Relaxed structures: Pm-3m VRh3(110) on P42/nmc ZrO2(100)

1 cell of VRh3(110) on 1 of ZrO2(100), with [001] along [010]; the film is strained by −2.4% and −4.6% in the plane and +3.0% along its normal. The learned potential PET-MAD placed the film on the substrate, for up to three pairs of terminations. DFT then relaxed up to 6 Å on each side of the interface, with the rest of the substrate held and the rest of the film rigid, and the same atoms of each slab alone.

The interface (22 O, 15 Rh, 5 V and 11 Zr atoms), relaxed in r2SCAN+rVV10:
53
Lattice="3.5958 0 0 0 5.2012 0 0 0 46.08" pbc="T T F"
O 1.797 0.977 6.943
O 1.797 3.428 6.998
Zr 0 2.107 7.282
Zr 1.799 4.759 8.548
O 0.001 0.749 8.802
O 3.594 3.389 8.835
O 1.795 4.185 10.612
O 1.799 1.598 10.766
Zr 0.003 2.546 10.769
Zr 1.798 0 12.454
O 0 1.041 12.454
O 0 3.642 12.454
O 1.798 1.559 14.252
Zr 0 2.601 14.252
O 1.798 4.16 14.252
Zr 1.798 0 16.05
O 0 1.041 16.05
O 0 3.642 16.05
O 1.798 1.559 17.848
Zr 0 2.601 17.848
O 1.798 4.16 17.848
Zr 1.798 0 19.646
O 0 1.041 19.646
O 0 3.642 19.646
O 1.798 1.561 21.426
Zr 0 2.591 21.432
O 1.798 4.155 21.442
O 3.595 1.021 23.17
O 0 3.669 23.255
Zr 1.797 5.171 23.261
O 1.798 1.537 24.799
Zr 0 2.519 24.97
O 1.798 4.106 25.165
Rh 1.796 1.524 26.991
V 1.797 4.282 27.006
Rh 3.595 3.01 28.076
Rh 3.595 0.365 28.433
V 1.797 1.616 29.644
Rh 1.797 4.149 29.697
Rh 3.594 0.256 31.08
Rh 3.594 2.865 31.07
Rh 1.796 1.562 32.427
V 1.796 4.162 32.427
Rh 3.594 0.262 33.8
Rh 3.594 2.862 33.8
Rh 1.797 4.163 35.13
V 1.798 1.561 35.187
Rh 3.594 0.262 36.494
Rh 3.595 2.859 36.489
Rh 1.797 1.563 37.828
V 1.798 4.16 37.969
Rh 3.595 0.231 39.163
Rh 0.001 2.89 39.164

The strained slab of Pm-3m VRh3(110) alone (15 Rh and 5 V atoms), relaxed in r2SCAN+rVV10:
20
Lattice="3.5958 0 0 0 5.2012 0 0 0 25.6" pbc="T T F"
Rh 1.793 1.542 6.681
V 1.793 4.143 6.917
Rh 3.591 0.247 7.955
Rh 3.591 2.839 7.952
V 1.793 1.543 9.44
Rh 1.793 4.142 9.372
Rh 3.591 0.237 10.791
Rh 3.591 2.849 10.792
Rh 1.793 1.542 12.157
V 1.793 4.143 12.157
Rh 3.591 0.242 13.53
Rh 3.591 2.843 13.53
V 1.794 1.541 14.917
Rh 1.794 4.144 14.861
Rh 3.591 0.243 16.224
Rh 3.591 2.839 16.22
Rh 1.794 1.544 17.558
V 1.795 4.141 17.699
Rh 3.592 0.211 18.893
Rh 3.594 2.871 18.894

The interface (22 O, 15 Rh, 5 V and 11 Zr atoms), relaxed in r2SCAN+rVV10:
53
Lattice="3.5958 0 0 0 5.2012 0 0 0 46.08" pbc="T T F"
O 1.797 0.977 6.841
O 1.797 3.428 6.896
Zr 0 2.107 7.18
Zr 1.799 4.759 8.446
O 0.001 0.749 8.7
O 3.594 3.389 8.733
O 1.795 4.185 10.51
O 1.799 1.598 10.664
Zr 0.003 2.546 10.667
Zr 1.798 0 12.352
O 0 1.041 12.352
O 0 3.642 12.352
O 1.798 1.559 14.15
Zr 0 2.601 14.15
O 1.798 4.16 14.15
Zr 1.798 0 15.948
O 0 1.041 15.948
O 0 3.642 15.948
O 1.798 1.559 17.746
Zr 0 2.601 17.746
O 1.798 4.16 17.746
Zr 1.798 0 19.544
O 0 1.041 19.544
O 0 3.642 19.544
O 1.8 1.563 21.325
Zr 0.004 2.576 21.301
O 1.796 4.165 21.342
O 3.595 3.627 23.121
O 0.001 1.007 23.155
Zr 1.799 5.072 23.235
Zr 0.004 2.447 24.823
O 1.799 1.293 24.917
O 1.796 3.835 24.919
Rh 1.807 1.268 27.019
Rh 1.806 3.844 27.003
V 0.009 2.557 28.217
Rh 0.009 5.149 28.408
Rh 1.807 1.257 29.689
Rh 1.807 3.84 29.689
V 0.009 5.15 30.996
Rh 0.009 2.55 31.068
Rh 1.807 1.249 32.419
Rh 1.807 3.85 32.419
V 0.009 2.55 33.792
Rh 0.009 5.15 33.792
Rh 1.806 1.248 35.154
Rh 1.805 3.848 35.151
Rh 0.008 2.548 36.548
V 0.011 5.152 36.514
Rh 1.806 1.25 37.945
Rh 1.805 3.85 37.938
V 0.009 2.552 39.047
Rh 0.008 5.145 39.243

The strained slab of Pm-3m VRh3(110) alone (15 Rh and 5 V atoms), relaxed in r2SCAN+rVV10:
20
Lattice="3.5958 0 0 0 5.2012 0 0 0 25.6" pbc="T T F"
Rh 1.813 1.278 6.696
Rh 1.812 3.801 6.696
V 0.015 2.539 7.887
Rh 0.014 5.14 8.036
Rh 1.812 1.238 9.371
Rh 1.812 3.84 9.37
Rh 0.014 2.539 10.731
V 0.015 5.14 10.68
Rh 1.812 1.239 12.071
Rh 1.812 3.84 12.071
V 0.014 2.539 13.444
Rh 0.014 5.14 13.444
Rh 1.811 1.238 14.806
Rh 1.811 3.838 14.802
Rh 0.013 2.538 16.199
V 0.017 5.142 16.165
Rh 1.812 1.24 17.596
Rh 1.811 3.84 17.59
V 0.015 2.542 18.698
Rh 0.013 5.135 18.895

The interface (22 O, 15 Rh, 5 V and 11 Zr atoms), relaxed in r2SCAN+rVV10:
53
Lattice="3.5958 0 0 0 5.2012 0 0 0 46.08" pbc="T T F"
O 1.797 0.977 6.517
O 1.797 3.428 6.572
Zr 0 2.107 6.856
Zr 1.799 4.759 8.122
O 0.001 0.749 8.376
O 3.594 3.389 8.409
O 1.795 4.185 10.185
O 1.799 1.598 10.34
Zr 0.003 2.546 10.343
Zr 1.798 0 12.027
O 0 1.041 12.027
O 0 3.642 12.027
O 1.798 1.559 13.825
Zr 0 2.601 13.825
O 1.798 4.16 13.825
Zr 1.798 0 15.623
O 0 1.041 15.623
O 0 3.642 15.623
O 1.798 1.559 17.421
Zr 0 2.601 17.421
O 1.798 4.16 17.421
Zr 1.798 0 19.219
O 0 1.041 19.219
O 0 3.642 19.219
O 1.798 1.559 21.01
Zr 0 2.584 20.99
O 1.798 4.162 21.013
O 0 1.027 22.841
O 0 3.635 22.794
Zr 1.798 5.119 22.871
Zr 0.001 2.504 24.532
O 1.798 1.372 24.622
O 1.798 3.898 24.556
Rh 1.798 5.133 26.281
Rh 0 3.291 27.406
V 0 0.865 27.591
Rh 1.798 2.097 28.903
Rh 1.798 4.645 28.88
Rh 0 0.761 30.24
V 0 3.355 30.254
Rh 1.798 2.048 31.635
Rh 1.798 4.655 31.629
V 0 0.754 32.989
Rh 0 3.355 32.989
Rh 1.797 2.052 34.334
Rh 1.797 4.655 34.337
Rh 3.595 0.756 35.701
V 0.001 3.357 35.743
Rh 1.797 2.095 37.025
Rh 1.796 4.652 37.068
V 0.001 0.857 38.371
Rh 0 3.327 38.476
Rh 1.805 5.19 39.625

The strained slab of Pm-3m VRh3(110) alone (15 Rh and 5 V atoms), relaxed in r2SCAN+rVV10:
20
Lattice="3.5958 0 0 0 5.2012 0 0 0 26.88" pbc="T T F"
Rh 1.798 5.181 6.8
Rh 3.595 3.269 7.913
V 3.595 0.833 8.061
Rh 1.797 4.604 9.344
Rh 1.797 2.055 9.376
Rh 3.595 0.729 10.707
V 3.595 3.324 10.684
Rh 1.797 2.014 12.093
Rh 1.797 4.618 12.081
V 3.595 0.72 13.443
Rh 3.595 3.321 13.443
Rh 1.796 2.019 14.788
Rh 1.796 4.621 14.791
Rh 3.594 0.722 16.155
V 0 3.324 16.196
Rh 1.796 2.062 17.479
Rh 1.796 4.619 17.522
V 0.001 0.824 18.824
Rh 3.595 3.293 18.929
Rh 1.804 5.156 20.079
